Relaxed surfaces of LaLuO3 (Pnma)

Miller indices refer to the conventional cell with roughly a = 6.0 Å, b = 8.3 Å, c = 5.8 Å. A slab's termination, or an adsorbate's site, needn't be the most stable one. Unless it was free, the lattice is the bulk crystal's, which may come from another functional.

A (100) slab (8 La, 8 Lu and 24 O atoms), relaxed in r2SCAN:
40
Lattice="5.818 0 0 0 8.3722 0 0 0 27.0122" pbc="T T F"
O 0.86 4.329 8.188
O 0.86 8.229 8.188
O 3.567 6.279 8.663
La 0.133 2.093 8.834
Lu 2.799 4.297 9.088
La 0 6.279 9.137
Lu 2.799 8.261 9.088
O 2.423 2.093 9.203
O 4.628 0.555 10.203
O 4.628 3.631 10.203
O 1.877 4.699 10.901
O 1.877 7.859 10.901
La 3.095 2.093 11.674
O 5.141 6.279 11.655
Lu 0.023 4.216 11.967
Lu 0.023 8.342 11.967
O 0.72 2.093 12.173
La 2.875 6.279 12.4
O 4.112 0.528 13.212
O 4.112 3.658 13.212
O 1.203 4.714 13.8
O 1.203 7.844 13.8
La 5.784 2.093 14.613
O 3.629 6.279 14.839
Lu 2.932 0.03 15.045
Lu 2.932 4.156 15.045
La 0.186 6.279 15.339
O 2.232 2.093 15.357
O 4.786 0.513 16.111
O 4.786 3.673 16.111
O 1.719 4.741 16.809
O 1.719 7.818 16.809
O 5.332 6.279 17.809
Lu 5.708 0.111 17.924
La 2.909 2.093 17.875
Lu 5.708 4.075 17.924
La 3.042 6.279 18.178
O 0.658 2.093 18.35
O 3.769 0.143 18.824
O 3.769 4.043 18.824

A (121) slab (16 La, 16 Lu and 48 O atoms), relaxed in r2SCAN:
80
Lattice="8.3637 0 0 -0.2696 11.831 0 0 0 27.0589" pbc="T T F"
O 7.595 10.033 8.059
O 4.087 2.066 8.178
O 8.18 3.73 8.331
O 4.17 7.996 8.256
O 2.145 5.5 8.47
La 2.145 3.136 8.908
La 6.126 3.088 9.065
Lu 0.127 5.727 9.134
Lu -0.198 11.702 9.113
Lu 4.31 0.204 9.18
Lu 4.061 6.074 9.186
La 6.286 8.704 9.157
O 2.008 11.244 9.178
La 2.299 8.912 9.267
O 6.451 0.738 9.411
O 6.27 5.849 9.471
O 0.272 7.804 9.945
O 4.59 10.096 10.209
O 3.881 4.139 10.266
O 0.902 1.688 10.398
O 3.439 7.171 10.854
O 0.455 4.906 11.031
O 7.903 10.746 10.965
O 4.043 1.037 11.097
O 6.412 3.024 11.43
O 6.274 8.091 11.844
La 1.997 0.057 11.883
La 6.331 0.198 11.894
Lu 0.178 2.964 12.04
Lu -0.034 8.804 11.958
Lu 4.242 8.888 12.032
O 2.08 9.509 11.951
Lu 4.309 3.003 12.09
La 6.577 5.736 12.056
La 2.323 5.752 12.359
O 2.238 3.174 12.793
O 4.621 4.963 13.134
O 8.127 1.138 13.161
O 0.528 7.068 13.187
O 4.893 10.526 13.329
O 7.787 4.294 13.73
O 4.823 1.851 13.898
O 3.788 7.752 13.872
O 8.059 9.858 13.925
O 2.079 11.646 14.266
La 1.994 9.069 14.7
Lu 4.408 0.026 15.019
Lu 0.075 5.933 15.027
La 6.103 9.085 15.003
Lu 0.008 11.817 14.969
O 2.237 5.311 15.108
Lu 4.351 6.017 15.101
La 6.619 2.791 15.164
La 2.59 2.932 15.176
O 6.406 6.73 15.215
O 6.268 11.796 15.629
O 0.543 1.953 15.962
O 3.861 9.915 16.028
O 4.777 4.075 16.093
O 0.878 7.65 16.205
O 3.684 1.301 16.66
O 8.09 4.725 16.85
O 0.436 10.681 16.793
O 4.044 7.016 17.114
O 6.499 2.252 17.648
O 6.411 8.971 17.588
La 2.017 5.908 17.792
Lu 0.276 2.786 17.879
Lu 4.515 3.119 17.946
O 2.308 3.576 17.88
La 6.395 6.117 17.902
Lu 0.255 8.747 17.873
Lu 4.189 9.094 17.925
La 6.554 11.733 17.994
La 2.171 11.685 18.151
O 2.171 9.32 18.589
O 4.501 11.09 18.728
O 0.147 6.824 18.803
O 0.499 0.924 18.881
O 5.086 4.788 19

A (001) slab (8 La, 8 Lu and 24 O atoms), relaxed in r2SCAN:
40
Lattice="6.0086 0 0 0 8.3722 0 0 0 26.6321" pbc="T T F"
O 3.881 4.352 8.172
O 3.881 8.206 8.172
O 5.7 2.093 8.527
La 3.213 2.093 8.789
La 2.853 6.279 8.883
Lu 5.857 0.032 9.036
Lu 5.857 4.154 9.036
O 0.413 6.279 9.171
O 1.792 0.559 10.108
O 1.792 3.628 10.108
O 4.996 0.34 10.902
O 4.996 3.846 10.902
O 3.343 6.279 11.134
La 0.392 2.093 11.735
Lu 3.036 0.009 11.848
Lu 3.036 4.177 11.848
La 5.733 6.279 11.993
O 2.783 2.093 12.555
O 1.273 4.79 13.033
O 1.273 7.768 13.033
O 4.277 4.79 13.599
O 4.277 7.768 13.599
O 5.788 2.093 14.077
La 2.729 6.279 14.64
Lu 0.031 0.009 14.784
Lu 0.031 4.177 14.784
La 3.396 2.093 14.897
O 0.339 6.279 15.498
O 1.991 0.34 15.73
O 1.991 3.846 15.73
O 4.796 0.559 16.524
O 4.796 3.628 16.524
O 3.417 6.279 17.461
Lu 2.852 0.032 17.596
Lu 2.852 4.154 17.596
La 5.857 6.279 17.749
La 0.209 2.093 17.844
O 2.696 2.093 18.105
O 0.877 4.352 18.46
O 0.877 8.206 18.46

A (210) slab (16 La, 16 Lu and 48 O atoms), relaxed in r2SCAN:
80
Lattice="5.818 0 0 0 17.7899 0 0 0 28.9197" pbc="T T F"
La 2.872 13.679 8.029
O 2.112 11.385 8.082
O 0.695 13.849 8.43
Lu 0.192 11.757 8.905
O 3.834 15.593 8.861
O 5.183 9.774 9.16
O 2.07 7.782 9.414
La 2.959 9.925 9.691
O 4.114 12.752 9.744
Lu 0.128 8.08 10.247
Lu 2.937 16.737 10.364
La 5.582 14.652 10.506
La 2.771 5.949 10.837
O 1.057 12.004 10.768
O 2.04 3.651 10.931
O 0.451 6.076 11.114
O 2.125 14.989 11.167
O 4.1 7.901 11.527
O 4.583 16.644 11.573
Lu 2.858 12.886 11.669
O 1.912 0.146 11.844
Lu 0.093 3.987 11.758
O 1.034 9.075 11.829
O 3.572 10.844 12.014
O 5.094 2.054 12.158
O 4.672 13.708 12.533
La 2.839 2.224 12.646
O 4.107 4.984 12.648
La 0.009 11.074 12.707
Lu 5.815 0.143 12.916
Lu 2.876 9.017 13.011
La 5.634 6.957 13.43
O 1.704 12.962 13.507
La 2.935 15.954 13.537
O 1.085 4.22 13.58
O 2.189 7.097 13.893
O 0.639 16.042 13.996
O 4.625 8.963 14.336
O 4.068 0.046 14.358
Lu 5.803 13.977 14.402
Lu 2.894 5.065 14.517
O 1.159 1.206 14.561
O 1.716 10.079 14.583
O 3.548 3 14.924
O 5.098 11.945 15.026
O 3.994 14.822 15.34
La 0.026 3.088 15.383
O 4.613 6.08 15.413
La 2.725 12.085 15.49
Lu 5.785 10.025 15.909
Lu 2.906 1.109 16.004
La 2.918 7.969 16.213
O 1.198 14.058 16.272
La 5.748 16.818 16.273
O 1.763 5.334 16.387
O 2.185 16.988 16.762
O 0.663 8.198 16.906
O 4.821 1.107 17.076
O 3.943 9.967 17.091
Lu 3.002 15.055 17.161
O 1.674 2.398 17.347
Lu 5.767 6.156 17.25
O 1.191 11.141 17.393
O 5.034 4.053 17.753
O 3.359 12.966 17.806
O 4.949 15.391 17.989
La 5.68 13.093 18.083
O 3.966 7.038 18.152
La 2.673 4.39 18.414
Lu 0.028 2.305 18.556
Lu 3.037 10.962 18.673
O 1.205 6.29 19.176
La 0.05 9.118 19.229
O 4.979 11.26 19.506
O 2.274 9.268 19.76
Lu 3.101 7.285 20.015
O 0.925 3.45 20.059
O 3.604 5.193 20.49
O 5.021 7.657 20.837
La 5.781 5.364 20.891
